Relaxed structures: ZrS2 on PtTeS

In the stack, the two sheets are strained by up to about 3% to share a cell.

The stack (Pt7S21Te7Zr7), relaxed in r2SCAN+rVV10:
42
Lattice="9.8351 0 0 -4.9175 8.5174 0 0 0 22.7589" pbc="T T F"
Te 2.106 0.407 6.977
Te 8.43 1.62 6.975
Te 4.918 2.84 6.974
Te 1.405 4.056 6.976
Te -2.107 5.273 6.976
Te 4.216 6.49 6.977
Te 0.701 7.707 6.975
Pt 6.322 1.217 8.447
Pt 2.811 2.433 8.447
Pt -0.703 3.648 8.446
Pt 5.62 4.868 8.448
Pt 2.109 6.085 8.447
Pt -1.407 7.302 8.448
Pt 0 -0.001 8.451
S 4.216 0.812 9.676
S 0.71 2.027 9.67
S 7.025 3.24 9.674
S 3.514 4.466 9.669
S -0.004 5.676 9.66
S -3.514 6.893 9.678
S 2.807 8.116 9.675
S 5.934 0.98 12.89
S -0.398 2.198 12.897
S 3.114 3.41 12.897
S 6.633 4.637 12.892
S 0.313 5.85 12.91
S 3.826 7.063 12.891
S -2.5 8.283 12.888
Zr 0.311 0.169 14.314
Zr 3.822 1.388 14.316
Zr 7.336 2.601 14.316
Zr 1.014 3.82 14.317
Zr 4.526 5.039 14.315
Zr -1.799 6.252 14.315
Zr 1.714 7.472 14.317
S 8.036 0.576 15.743
S 1.716 1.79 15.743
S 5.228 3.01 15.741
S -1.097 4.226 15.742
S 2.421 5.442 15.743
S 5.93 6.659 15.743
S -0.393 7.879 15.742
